Relaxed structures from a DFT study of Zr on In's site in InAl7N8 (Cm)

They can include metastable forms and reference structures, such as a clean host or a free molecule. Learned potentials proposed many of the starting structures, and made any amorphous part.

A periodic cell (Al28In3N32Zr, charge +1), relaxed in r2SCAN:
64
Lattice="-5.0701 6.3149 5.4776 5.0701 6.3149 -5.4776 -5.1002 6.3149 -5.4806" pbc="T T T"
Al -0.025 11.029 -8.183
N -0.733 9.473 -7.443
Al -2.62 9.473 -7.307
Al -2.517 12.63 -7.304
N -0.592 12.63 -7.301
Al -2.62 15.786 -7.307
N -3.066 6.314 -5.471
N 1.952 6.315 -5.451
Zr 5.034 6.316 -5.477
Al -5.109 9.496 -5.453
N -3.166 9.473 -5.453
In -0.003 9.472 -5.488
N 2.112 9.471 -5.469
In -5.086 12.63 -5.487
N -2.975 12.63 -5.475
Al -5.109 15.763 -5.453
N -3.166 15.787 -5.453
Al -0.028 6.315 -5.443
Al -0.03 12.63 -5.442
N -0.673 7.78 -4.471
Al -2.546 7.906 -4.516
Al 2.517 7.908 -4.513
N -5.739 7.978 -4.487
N -5.753 10.939 -4.466
Al -2.546 11.056 -4.527
N -0.667 11.163 -4.468
Al -2.546 14.203 -4.527
N -5.753 14.32 -4.466
N -5.738 17.282 -4.488
N -3.186 4.716 -2.713
Al -0.02 4.758 -2.724
N 1.9 4.754 -2.715
Al -5.095 7.915 -2.705
N -3.186 7.913 -2.713
Al -0.02 7.872 -2.724
N 1.9 7.876 -2.715
Al -5.102 11.033 -2.724
N -3.183 11.035 -2.714
Al -0.009 11.052 -2.74
Al -5.102 14.226 -2.724
N -3.183 14.225 -2.714
N -0.718 6.315 -1.961
N -5.803 9.472 -1.965
N -0.704 12.629 -1.927
Al -2.5 3.156 -1.825
N -0.577 3.156 -1.816
Al -2.604 6.315 -1.823
Al -2.5 9.474 -1.825
N -0.577 9.474 -1.816
Al -7.583 12.63 -1.841
N -5.667 12.63 -1.811
Al -2.625 12.63 -1.843
N -3.15 6.315 0.028
In -5.073 9.472 -0.01
N -2.958 9.474 0.009
Al -2.531 4.738 0.953
N -5.737 7.781 1.01
Al -2.531 7.892 0.953
Al -7.616 11.038 0.962
Al -2.553 11.036 0.965
N -5.742 11.165 1.006
Al -5.08 7.893 2.738
N -3.171 4.755 2.767
N -3.171 7.875 2.766

A periodic cell (Al28In3N32Zr, charge -1), relaxed in r2SCAN:
64
Lattice="-5.0701 6.3149 5.4776 5.0701 6.3149 -5.4776 -5.1002 6.3149 -5.4806" pbc="T T T"
Al -0.067 11.079 -8.197
N -0.73 9.485 -7.45
Al -2.62 9.493 -7.299
Al -2.521 12.648 -7.274
Al -2.62 15.789 -7.284
N -0.6 12.636 -7.213
Al -0.066 6.329 -5.459
N 1.876 6.324 -5.455
In -0.017 9.48 -5.497
N 2.091 9.455 -5.464
In -5.097 12.586 -5.467
N -3.102 9.527 -5.444
N -2.981 12.656 -5.445
N -3.165 15.8 -5.434
Al -5.133 15.854 -5.425
N -0.671 7.797 -4.457
Al -2.553 7.933 -4.543
Al 2.509 7.875 -4.487
N -5.729 10.844 -4.502
Al -2.537 11.079 -4.514
N -0.654 11.162 -4.461
Al -2.538 14.223 -4.497
N -5.739 14.33 -4.489
N -5.835 7.892 -4.353
N -5.791 17.343 -4.436
Al -5.101 10.995 -2.756
N -3.222 4.755 -2.719
Al -0.04 4.812 -2.725
N 1.877 4.784 -2.696
Al -5.133 7.891 -2.683
N -3.203 7.923 -2.716
Al -0.037 7.891 -2.703
N 1.863 7.887 -2.676
N -3.195 11.034 -2.712
Al -0.019 11.037 -2.735
Al -5.101 14.249 -2.746
N -3.197 14.247 -2.702
N -0.768 12.581 -2.004
N -0.656 3.282 -1.87
N -0.741 6.351 -1.942
N -5.803 9.474 -1.92
Al -7.532 12.645 -1.875
N -5.639 12.628 -1.864
Al -2.529 3.197 -1.827
Al -2.62 6.331 -1.821
Al -2.512 9.483 -1.822
N -0.596 9.475 -1.808
Al -2.649 12.634 -1.829
Al 0.007 2.924 -0.047
N -3.134 6.315 0.042
In -5.069 9.475 0.036
N -2.956 9.493 0.015
N -7.992 12.634 -0.029
Al -5.09 6.334 0.096
Al -2.503 4.704 0.946
Al -2.516 7.912 0.95
Al -7.619 11.059 0.959
Al -2.538 11.088 0.973
N -5.745 11.186 1.005
N -5.722 7.799 1.083
N -3.162 4.757 2.768
N -3.139 7.89 2.751
Al -5.086 7.948 2.883
Zr -4.952 6.384 5.285

A periodic cell (Al28In3N32Zr, atomic moments summing to 0.5 μB), relaxed in r2SCAN:
64
Lattice="-5.0701 6.3149 5.4776 5.0701 6.3149 -5.4776 -5.1002 6.3149 -5.4806" pbc="T T T"
Al -0.014 11.039 -8.204
N -0.718 9.476 -7.455
Al -2.601 9.475 -7.316
Al -2.505 12.631 -7.299
N -0.582 12.63 -7.28
Al -2.611 15.788 -7.294
Al -0.029 6.31 -5.451
N 1.958 6.316 -5.452
Al -5.068 9.415 -5.493
N -3.114 9.493 -5.457
In -0.014 9.473 -5.498
N 2.096 9.469 -5.472
In -5.07 12.602 -5.487
N -2.957 12.634 -5.468
Al -5.089 15.778 -5.447
N -3.145 15.778 -5.446
N -0.662 7.777 -4.471
Al -2.548 7.89 -4.543
Al 2.495 7.916 -4.496
N -5.733 10.897 -4.49
Al -2.527 11.059 -4.525
N -0.649 11.16 -4.468
Al -2.519 14.206 -4.512
N -5.73 14.308 -4.489
N -5.699 17.27 -4.487
N -5.798 8 -4.423
N -3.182 4.724 -2.713
Al -0.017 4.77 -2.736
N 1.912 4.761 -2.721
Al -5.099 7.914 -2.692
N -3.185 7.913 -2.722
Al -0.022 7.876 -2.72
N 1.891 7.878 -2.697
Al -5.107 11.015 -2.738
N -3.194 11.024 -2.724
Al -0.006 11.049 -2.737
Al -5.102 14.227 -2.74
N -3.188 14.229 -2.714
N -0.712 6.321 -1.96
N -0.762 12.592 -1.974
N -5.795 9.471 -1.937
Al -2.644 12.621 -1.856
Al -2.503 3.167 -1.828
N -0.601 3.202 -1.841
Al -2.599 6.314 -1.829
Al -2.494 9.474 -1.833
N -0.572 9.471 -1.819
Al -7.585 12.643 -1.823
N -5.654 12.625 -1.827
Zr -0.078 0.104 -0.056
N -3.133 6.311 0.025
In -5.058 9.466 0.02
N -2.941 9.477 0.001
N -8.11 12.612 0.011
Al -5.084 6.32 0.058
Al -2.514 4.725 0.947
Al -2.505 7.892 0.938
Al -2.505 11.038 0.959
Al -7.624 11.051 0.955
N -5.737 11.168 1.001
N -5.707 7.781 1.056
N -3.119 7.884 2.737
N -3.161 4.755 2.767
Al -5.037 7.888 2.829

A periodic cell (Al56In7N64Zr, charge +1), relaxed in r2SCAN:
128
Lattice="-10.1702 -6.3149 -0.003 10.1702 -6.3149 0.003 0.0301 -6.3149 10.9582" pbc="T T T"
In -5.079 -9.464 -0.002
N -2.961 -9.471 0.01
N 1.927 -9.471 0.027
Al -0.017 -9.446 0.029
N -8.16 -6.315 0.005
Al -5.104 -6.315 0.036
N -3.157 -6.315 0.028
N 2.128 -6.315 0.008
Al 5.072 -6.314 0.037
N 7.056 -6.315 0.028
Zr 10.119 -6.315 0.005
In -5.079 -3.166 -0.002
N -2.96 -3.159 0.011
Al -0.017 -3.185 0.029
N 1.927 -3.158 0.027
Al -2.562 -11.036 0.967
N -0.646 -10.969 0.998
Al 2.54 -11.039 0.967
N -0.657 -8.006 1.017
Al -7.63 -7.905 0.964
Al -2.535 -7.89 0.959
Al 2.56 -7.887 0.96
Al 7.608 -7.909 0.97
N -5.762 -7.772 1.009
N 4.442 -7.781 1.013
N -5.762 -4.857 1.009
N 4.442 -4.848 1.013
Al -2.535 -4.74 0.959
Al 2.559 -4.742 0.96
N -0.657 -4.624 1.017
N -0.646 -1.66 0.998
N -3.171 -11.068 2.765
Al 5.072 -11.071 2.758
Al -0.006 -11.029 2.782
N 1.901 -11.032 2.767
N -8.27 -7.912 2.764
Al -5.099 -7.873 2.755
N -3.183 -7.875 2.76
Al -0.003 -7.908 2.757
N 1.913 -7.911 2.764
Al 5.079 -7.877 2.761
N 7 -7.877 2.769
Al 10.164 -7.916 2.786
N -3.183 -4.755 2.76
Al 5.079 -4.752 2.761
Al -0.002 -4.723 2.757
N 1.913 -4.719 2.764
N -0.71 -9.47 3.518
N -5.799 -6.315 3.522
N 4.384 -6.315 3.525
N -0.71 -3.16 3.518
Al -2.494 -12.63 3.66
N -0.571 -12.63 3.665
Al 2.488 -12.63 3.66
Al -7.573 -9.477 3.655
N -5.654 -9.472 3.662
Al -2.601 -9.466 3.655
Al 2.597 -9.468 3.658
N 4.516 -9.472 3.665
Al 7.569 -9.479 3.658
Al -2.494 -6.315 3.651
N -0.57 -6.315 3.663
Al 2.495 -6.315 3.656
In -5.061 -12.63 5.479
N -2.95 -12.63 5.486
Al -0.006 -12.63 5.525
N 1.944 -12.63 5.508
In -10.149 -9.472 5.474
N -8.038 -9.473 5.483
Al -5.092 -9.471 5.516
N -3.139 -9.473 5.505
In 0.022 -9.474 5.477
N 2.132 -9.472 5.486
Al 5.078 -9.473 5.519
N 7.031 -9.472 5.508
In -5.064 -6.315 5.474
N -2.953 -6.315 5.482
Al -0.006 -6.315 5.511
N 1.944 -6.315 5.507
Al -2.524 -14.207 6.437
Al 2.566 -14.21 6.436
Al -2.524 -11.052 6.437
Al 7.645 -11.052 6.431
Al -7.604 -11.049 6.428
Al 2.566 -11.05 6.436
Al -2.525 -7.893 6.428
Al 2.566 -7.895 6.431
N -0.644 -14.098 6.497
N -0.644 -11.162 6.497
N -5.728 -10.938 6.495
N 4.444 -10.938 6.496
N -5.727 -8.006 6.494
N 4.442 -8.007 6.498
N -0.645 -7.778 6.492
N -0.646 -4.853 6.493
N -3.164 -14.225 8.247
Al 0.013 -14.185 8.235
N 1.928 -14.19 8.246
N -8.251 -11.068 8.242
Al 0.013 -11.074 8.235
N 1.928 -11.069 8.246
Al -5.079 -11.033 8.236
N -3.164 -11.035 8.247
Al 5.095 -11.031 8.235
N 7.016 -11.032 8.245
Al 10.182 -11.048 8.219
Al -5.075 -7.913 8.232
N -3.154 -7.912 8.242
Al 0.012 -7.897 8.216
N 1.919 -7.876 8.246
Al 5.091 -7.912 8.239
N -0.69 -12.63 9.007
N -5.775 -9.471 9.004
N 4.395 -9.473 9.007
N -0.679 -6.315 9.034
Al -2.479 -15.783 9.133
N -0.555 -15.789 9.146
Al 2.51 -15.783 9.13
Al -7.565 -12.629 9.116
Al -2.578 -12.63 9.133
Al 2.618 -12.63 9.134
N 4.545 -12.629 9.148
Al 7.566 -12.63 9.116
Al -2.479 -9.477 9.133
N -0.555 -9.47 9.146
Al 2.509 -9.477 9.13
N -5.655 -12.629 9.151
In 0.046 -12.63 10.957

A periodic cell (Al28In3N32Zr, charge +1), relaxed in HSE06:
64
Lattice="-5.0701 6.3149 5.4776 5.0701 6.3149 -5.4776 -5.1002 6.3149 -5.4806" pbc="T T T"
Al -0.026 11.028 -8.183
N -0.73 9.473 -7.435
Al -2.62 9.473 -7.307
Al -2.518 12.63 -7.304
N -0.593 12.63 -7.302
Al -2.62 15.786 -7.307
N -3.073 6.314 -5.471
N 1.952 6.315 -5.451
Zr 5.034 6.316 -5.475
Al -5.11 9.496 -5.453
N -3.165 9.473 -5.453
In -0.003 9.473 -5.486
N 2.106 9.471 -5.468
In -5.086 12.63 -5.485
N -2.982 12.63 -5.475
Al -5.11 15.763 -5.452
N -3.165 15.787 -5.453
Al -0.029 6.315 -5.443
Al -0.031 12.63 -5.442
N -0.67 7.785 -4.474
Al -2.546 7.906 -4.517
Al 2.517 7.908 -4.514
N -5.736 7.973 -4.49
N -5.75 10.943 -4.469
Al -2.546 11.056 -4.528
N -0.665 11.159 -4.471
Al -2.545 14.203 -4.528
N -5.75 14.316 -4.469
N -5.735 17.287 -4.491
N -3.185 4.716 -2.714
Al -0.021 4.758 -2.724
N 1.901 4.753 -2.715
Al -5.096 7.916 -2.705
N -3.185 7.913 -2.714
Al -0.021 7.872 -2.724
N 1.9 7.877 -2.715
Al -5.103 11.032 -2.725
N -3.182 11.035 -2.715
Al -0.01 11.053 -2.74
Al -5.103 14.227 -2.725
N -3.183 14.225 -2.715
N -0.715 6.315 -1.953
N -5.8 9.472 -1.957
N -0.701 12.63 -1.919
Al -2.501 3.156 -1.824
N -0.578 3.156 -1.816
Al -2.605 6.315 -1.823
Al -2.501 9.474 -1.824
N -0.578 9.475 -1.816
Al -7.585 12.63 -1.841
N -5.668 12.63 -1.812
Al -2.626 12.63 -1.843
N -3.15 6.315 0.028
In -5.073 9.472 -0.009
N -2.964 9.474 0.009
Al -2.531 4.738 0.952
N -5.734 7.786 1.007
Al -2.53 7.892 0.952
Al -7.615 11.038 0.96
Al -2.552 11.036 0.964
N -5.74 11.16 1.003
Al -5.081 7.892 2.738
N -3.17 4.754 2.766
N -3.171 7.875 2.766

A periodic cell (Al28In3N32Zr, net moment 1 μB), relaxed in HSE06:
64
Lattice="-5.0701 6.3149 5.4776 5.0701 6.3149 -5.4776 -5.1002 6.3149 -5.4806" pbc="T T T"
Al -0.013 11.035 -8.205
N -0.716 9.475 -7.449
Al -2.602 9.472 -7.314
Al -2.507 12.632 -7.3
N -0.584 12.628 -7.286
Al -2.615 15.791 -7.295
N 1.967 6.315 -5.45
Al -5.07 9.416 -5.49
N -3.116 9.492 -5.456
In -0.013 9.472 -5.495
N 2.093 9.472 -5.472
In -5.071 12.603 -5.487
N -2.963 12.635 -5.47
Al -0.02 6.311 -5.446
Al -5.092 15.779 -5.446
N -3.147 15.777 -5.446
N -0.666 7.778 -4.476
Al -2.553 7.888 -4.544
Al 2.493 7.917 -4.497
N -5.733 10.902 -4.488
Al -2.529 11.059 -4.527
N -0.649 11.16 -4.472
Al -2.521 14.204 -4.512
N -5.728 14.305 -4.489
N -5.689 17.289 -4.496
N -5.797 7.99 -4.428
N -3.18 4.722 -2.71
Al -0.015 4.768 -2.734
N 1.916 4.758 -2.722
Al -5.101 7.917 -2.691
N -3.185 7.914 -2.722
Al -0.024 7.877 -2.723
N 1.89 7.881 -2.696
Al -5.108 11.02 -2.736
N -3.194 11.026 -2.726
Al -0.008 11.049 -2.74
Al -5.104 14.225 -2.737
N -3.19 14.227 -2.714
N -0.709 6.322 -1.956
N -0.756 12.592 -1.961
N -5.796 9.474 -1.934
Al -2.644 12.621 -1.854
Al -2.5 3.162 -1.828
N -0.597 3.198 -1.84
Al -2.598 6.315 -1.83
Al -2.496 9.476 -1.834
N -0.574 9.472 -1.819
Al -7.591 12.644 -1.821
N -5.661 12.626 -1.817
Zr -0.071 0.117 -0.063
N -3.133 6.312 0.022
In -5.056 9.464 0.018
N -2.944 9.476 0.001
N -8.112 12.6 0.018
Al -5.085 6.322 0.053
Al -2.514 4.728 0.947
Al -2.505 7.891 0.938
N -5.707 7.783 1.049
Al -7.615 11.04 0.961
Al -2.501 11.036 0.958
N -5.729 11.164 1
N -3.121 7.884 2.736
N -3.162 4.757 2.766
Al -5.04 7.887 2.823

A periodic cell (Al28In3N32Zr, net moment 1 μB), relaxed in HSE06:
64
Lattice="-5.0701 6.3149 5.4776 5.0701 6.3149 -5.4776 -5.1002 6.3149 -5.4806" pbc="T T T"
Al -0.019 11.016 -8.203
N -0.732 9.467 -7.437
Al -2.619 9.467 -7.306
Al -2.506 12.63 -7.317
N -0.585 12.629 -7.316
Al -2.62 15.793 -7.304
N 1.974 6.315 -5.455
Al -5.096 9.513 -5.457
N -3.153 9.479 -5.454
In -0.001 9.47 -5.491
N 2.105 9.477 -5.468
In -5.072 12.629 -5.498
N -2.967 12.63 -5.482
Al -5.097 15.747 -5.456
N -3.153 15.781 -5.453
N -3.049 6.316 -5.431
Al -0.03 6.314 -5.443
Zr 4.919 6.331 -5.431
Al -0.03 12.629 -5.448
N -0.664 7.786 -4.474
Al -2.554 7.881 -4.517
Al 2.537 7.918 -4.506
N -5.737 8.061 -4.475
N -5.75 10.961 -4.475
Al -2.537 11.053 -4.528
N -0.659 11.155 -4.48
Al -2.537 14.206 -4.527
N -5.749 14.297 -4.477
N -5.734 17.203 -4.483
N -3.179 4.71 -2.703
Al -0.019 4.753 -2.731
N 1.901 4.751 -2.713
Al -5.089 7.929 -2.717
N -3.178 7.919 -2.703
Al -0.019 7.875 -2.73
N 1.901 7.88 -2.711
Al -5.115 11.04 -2.726
N -3.197 11.028 -2.723
Al -0.011 11.075 -2.733
Al -5.114 14.219 -2.728
N -3.196 14.23 -2.722
N -0.712 6.314 -1.962
N -5.802 9.479 -1.955
N -0.746 12.624 -1.985
Al -2.622 12.629 -1.861
Al -2.497 3.152 -1.823
N -0.575 3.155 -1.821
Al -2.605 6.314 -1.827
Al -2.497 9.477 -1.823
N -0.575 9.472 -1.822
Al -7.629 12.633 -1.784
N -5.677 12.63 -1.809
N -3.152 6.315 0.024
In -5.071 9.473 -0.008
N -2.965 9.468 0.009
Al -2.53 4.743 0.956
N -5.728 7.787 1.001
Al -2.529 7.887 0.954
Al -2.527 11.028 0.969
Al -7.628 11.065 0.962
N -5.736 11.158 1.004
Al -5.079 7.863 2.75
N -3.168 4.757 2.766
N -3.166 7.874 2.763

A periodic cell (Al28In3N32Zr, charge -1), relaxed in HSE06:
64
Lattice="-5.0701 6.3149 5.4776 5.0701 6.3149 -5.4776 -5.1002 6.3149 -5.4806" pbc="T T T"
Al -0.07 11.079 -8.2
N -0.728 9.483 -7.45
Al -2.621 9.491 -7.3
Al -2.524 12.648 -7.274
Al -2.625 15.792 -7.281
N -0.604 12.635 -7.212
Al -0.055 6.33 -5.457
N 1.89 6.324 -5.454
In -0.017 9.479 -5.498
N 2.086 9.458 -5.466
In -5.097 12.583 -5.47
N -3.101 9.527 -5.445
N -2.987 12.655 -5.444
Al -5.137 15.848 -5.425
N -3.17 15.798 -5.43
N -0.676 7.799 -4.464
Al -2.559 7.93 -4.545
Al 2.507 7.881 -4.484
N -5.727 10.848 -4.501
Al -2.537 11.076 -4.516
N -0.652 11.157 -4.462
Al -2.534 14.22 -4.496
N -5.733 14.326 -4.492
N -5.775 17.356 -4.452
N -5.834 7.888 -4.348
Al -5.104 10.996 -2.753
N -3.225 4.756 -2.721
Al -0.041 4.814 -2.732
N 1.882 4.784 -2.699
Al -5.137 7.896 -2.674
N -3.206 7.925 -2.717
Al -0.04 7.889 -2.708
N 1.862 7.889 -2.673
N -3.196 11.035 -2.713
Al -0.016 11.032 -2.737
Al -5.102 14.245 -2.746
N -3.194 14.243 -2.702
N -0.757 12.565 -1.983
N -0.659 3.29 -1.877
N -0.738 6.352 -1.94
N -5.805 9.479 -1.908
Al -7.539 12.649 -1.877
N -5.644 12.629 -1.855
Al -2.528 3.199 -1.829
Al -2.622 6.332 -1.825
Al -2.513 9.483 -1.823
N -0.595 9.473 -1.808
Al -2.643 12.632 -1.829
Al 0.004 2.915 -0.053
N -3.134 6.315 0.037
In -5.067 9.472 0.043
N -2.958 9.495 0.012
N -8.016 12.629 -0.03
Al -5.09 6.334 0.098
Al -2.5 4.706 0.943
Al -2.513 7.91 0.943
Al -7.62 11.057 0.962
Al -2.53 11.085 0.972
N -5.746 11.187 0.996
N -5.718 7.798 1.09
N -3.13 7.893 2.74
N -3.16 4.757 2.766
Al -5.079 7.947 2.901
Zr -4.961 6.406 5.294

A periodic cell (Al28In3N32Zr, charge +1), relaxed in DD-RSH-CAM:
64
Lattice="-5.0701 6.3149 5.4776 5.0701 6.3149 -5.4776 -5.1002 6.3149 -5.4806" pbc="T T T"
Al -0.026 11.027 -8.182
N -0.732 9.471 -7.442
Al -2.621 9.474 -7.308
Al -2.519 12.63 -7.304
N -0.594 12.63 -7.303
Al -2.621 15.786 -7.308
N -3.082 6.315 -5.469
Al -5.111 9.498 -5.451
N -3.165 9.473 -5.453
In -0.006 9.474 -5.486
N 2.108 9.472 -5.468
In -5.089 12.63 -5.485
N -2.98 12.63 -5.476
Al -5.111 15.762 -5.452
N -3.165 15.787 -5.453
Al -0.024 6.314 -5.438
N 1.961 6.315 -5.449
Al -0.032 12.63 -5.44
N -0.674 7.78 -4.475
Al -2.546 7.906 -4.514
Al 2.521 7.911 -4.515
N -5.729 7.963 -4.496
N -5.752 10.94 -4.465
Al -2.546 11.059 -4.527
N -0.667 11.163 -4.467
Al -2.546 14.201 -4.527
N -5.753 14.32 -4.466
N -5.729 17.296 -4.495
N -3.186 4.716 -2.712
Al -0.021 4.759 -2.728
N 1.901 4.752 -2.718
Al -5.097 7.918 -2.705
N -3.187 7.913 -2.712
Al -0.021 7.87 -2.728
N 1.902 7.878 -2.718
Al -5.103 11.034 -2.725
N -3.182 11.038 -2.714
Al -0.011 11.052 -2.741
Al -5.103 14.226 -2.725
N -3.182 14.221 -2.714
N -0.715 6.315 -1.959
N -5.802 9.473 -1.964
N -0.691 12.63 -1.91
Al -2.501 3.154 -1.823
N -0.578 3.156 -1.817
Al -2.603 6.315 -1.824
Al -2.501 9.476 -1.823
N -0.578 9.473 -1.817
Al -7.586 12.63 -1.84
N -5.671 12.63 -1.806
Al -2.62 12.629 -1.842
N -3.149 6.315 0.026
In -5.076 9.471 -0.009
N -2.962 9.473 0.01
Zr -0.034 12.628 -0.001
Al -2.531 4.737 0.953
N -5.738 7.781 1.01
Al -2.531 7.893 0.953
Al -7.617 11.039 0.963
Al -2.55 11.033 0.963
N -5.745 11.164 1.003
Al -5.08 7.893 2.736
N -3.171 4.754 2.767
N -3.17 7.876 2.767

A periodic cell (Al28In3N32Zr, net moment 1 μB), relaxed in DD-RSH-CAM:
64
Lattice="-5.0701 6.3149 5.4776 5.0701 6.3149 -5.4776 -5.1002 6.3149 -5.4806" pbc="T T T"
Al -0.014 11.034 -8.207
N -0.716 9.476 -7.452
Al -2.6 9.471 -7.314
Al -2.508 12.632 -7.3
N -0.586 12.628 -7.287
Al -2.614 15.79 -7.296
N 1.971 6.315 -5.45
Al -5.072 9.419 -5.488
N -3.115 9.491 -5.455
In -0.016 9.473 -5.494
N 2.093 9.471 -5.471
In -5.075 12.605 -5.486
N -2.964 12.634 -5.47
Al -0.02 6.31 -5.443
Al -5.094 15.78 -5.444
N -3.146 15.777 -5.447
N -0.666 7.776 -4.475
Al -2.551 7.887 -4.543
Al 2.496 7.919 -4.497
N -5.735 10.902 -4.485
Al -2.528 11.06 -4.528
N -0.651 11.163 -4.47
Al -2.522 14.201 -4.512
N -5.729 14.309 -4.486
N -5.689 17.293 -4.499
N -5.795 7.985 -4.431
N -3.181 4.722 -2.71
Al -0.016 4.769 -2.734
N 1.916 4.756 -2.722
Al -5.103 7.917 -2.694
N -3.186 7.913 -2.721
Al -0.024 7.876 -2.723
N 1.89 7.881 -2.697
Al -5.108 11.019 -2.736
N -3.194 11.027 -2.726
Al -0.01 11.05 -2.741
Al -5.105 14.227 -2.738
N -3.19 14.225 -2.714
N -0.708 6.322 -1.958
N -0.752 12.593 -1.955
N -5.796 9.474 -1.938
Al -2.641 12.62 -1.855
Al -2.5 3.162 -1.827
N -0.598 3.198 -1.84
Al -2.596 6.315 -1.831
Al -2.497 9.477 -1.832
N -0.575 9.472 -1.819
Al -7.591 12.643 -1.821
N -5.662 12.626 -1.816
Zr -0.065 0.12 -0.065
N -3.132 6.312 0.022
In -5.06 9.464 0.017
N -2.944 9.476 0.002
N -8.11 12.598 0.019
Al -5.086 6.321 0.054
Al -2.514 4.726 0.947
Al -2.505 7.893 0.939
N -5.71 7.78 1.048
Al -7.613 11.04 0.962
Al -2.5 11.034 0.958
N -5.728 11.166 1.001
N -3.122 7.884 2.737
N -3.163 4.756 2.766
Al -5.042 7.886 2.82

A periodic cell (Al28In3N32Zr, charge -1), relaxed in DD-RSH-CAM:
64
Lattice="-5.0701 6.3149 5.4776 5.0701 6.3149 -5.4776 -5.1002 6.3149 -5.4806" pbc="T T T"
Al -0.058 11.067 -8.207
N -0.714 9.485 -7.457
Al -2.605 9.487 -7.313
Al -2.518 12.648 -7.277
Al -2.619 15.796 -7.281
N -0.598 12.634 -7.222
Al -0.047 6.33 -5.468
N 1.906 6.325 -5.451
N -3.07 9.529 -5.452
In -0.025 9.484 -5.501
N 2.083 9.462 -5.473
In -5.091 12.567 -5.478
N -2.978 12.652 -5.449
Al -5.125 15.801 -5.431
N -3.162 15.796 -5.429
N -0.669 7.793 -4.471
Al -2.549 7.933 -4.544
Al 2.496 7.902 -4.485
N -5.732 10.848 -4.5
Al -2.528 11.075 -4.517
N -0.645 11.159 -4.457
Al -2.522 14.211 -4.485
N -5.726 14.307 -4.501
N -5.755 17.31 -4.476
N -5.836 7.922 -4.332
Al -0.041 4.833 -2.756
Al -5.118 10.995 -2.751
N -3.226 4.762 -2.726
N 1.895 4.787 -2.715
Al -5.128 7.911 -2.656
N -3.2 7.927 -2.718
Al -0.036 7.893 -2.713
N 1.869 7.893 -2.679
N -3.209 11.033 -2.72
Al -0.014 11.036 -2.734
Al -5.112 14.237 -2.75
N -3.201 14.236 -2.7
N -0.68 3.336 -1.918
N -0.73 6.362 -1.948
N -5.802 9.477 -1.892
N -0.777 12.514 -1.944
Al -7.578 12.658 -1.858
Al -2.531 3.205 -1.838
Al -2.615 6.333 -1.827
Al -2.513 9.489 -1.826
N -0.589 9.47 -1.811
N -5.667 12.631 -1.849
Al -2.651 12.62 -1.836
Zr 0.017 0.146 -0.104
Al 0.013 2.94 -0.107
N -3.131 6.315 0.031
N -2.961 9.488 0.004
N -8.088 12.63 -0.01
Al -5.088 6.334 0.107
In -5.075 9.459 0.071
Al -2.5 4.705 0.943
Al -2.506 7.907 0.937
Al -7.623 11.063 0.96
Al -2.522 11.065 0.959
N -5.749 11.2 0.977
N -5.71 7.784 1.126
N -3.102 7.903 2.72
N -3.162 4.753 2.764
Al -5.056 7.94 2.985

A periodic cell (Al28In3N32Zr, net moment 1 μB), relaxed in DD-RSH-CAM:
64
Lattice="-5.0701 6.3149 5.4776 5.0701 6.3149 -5.4776 -5.1002 6.3149 -5.4806" pbc="T T T"
Al -0.02 11.015 -8.204
N -0.732 9.466 -7.439
Al -2.619 9.467 -7.307
Al -2.507 12.63 -7.316
N -0.587 12.629 -7.316
Al -2.619 15.793 -7.305
N 1.977 6.315 -5.454
Al -5.098 9.512 -5.454
N -3.152 9.479 -5.454
In -0.004 9.47 -5.49
N 2.104 9.477 -5.469
In -5.076 12.629 -5.496
N -2.968 12.63 -5.481
Al -5.098 15.749 -5.453
N -3.152 15.781 -5.453
N -3.042 6.316 -5.432
Al -0.032 6.314 -5.441
Zr 4.923 6.329 -5.431
Al -0.031 12.629 -5.446
N -0.663 7.784 -4.472
Al -2.551 7.88 -4.517
Al 2.538 7.92 -4.508
N -5.737 8.059 -4.476
N -5.751 10.958 -4.474
Al -2.536 11.055 -4.528
N -0.66 11.157 -4.479
Al -2.536 14.204 -4.528
N -5.75 14.3 -4.475
N -5.734 17.204 -4.483
N -3.179 4.711 -2.703
Al -0.02 4.754 -2.731
N 1.902 4.75 -2.714
Al -5.09 7.93 -2.719
N -3.179 7.918 -2.704
Al -0.019 7.874 -2.73
N 1.901 7.88 -2.712
Al -5.115 11.039 -2.727
N -3.197 11.028 -2.723
Al -0.013 11.077 -2.734
Al -5.114 14.22 -2.728
N -3.196 14.23 -2.722
N -0.712 6.314 -1.963
N -5.802 9.479 -1.957
N -0.745 12.624 -1.985
Al -2.619 12.629 -1.862
Al -2.498 3.152 -1.823
N -0.576 3.156 -1.821
Al -2.604 6.314 -1.827
Al -2.498 9.477 -1.822
N -0.576 9.471 -1.822
Al -7.627 12.632 -1.785
N -5.677 12.63 -1.809
N -3.15 6.315 0.024
In -5.074 9.473 -0.008
N -2.966 9.467 0.008
Al -2.529 4.741 0.955
N -5.729 7.785 1.002
Al -2.528 7.889 0.954
Al -2.527 11.025 0.969
Al -7.625 11.066 0.962
N -5.735 11.16 1.006
Al -5.081 7.862 2.748
N -3.169 4.756 2.766
N -3.168 7.875 2.763
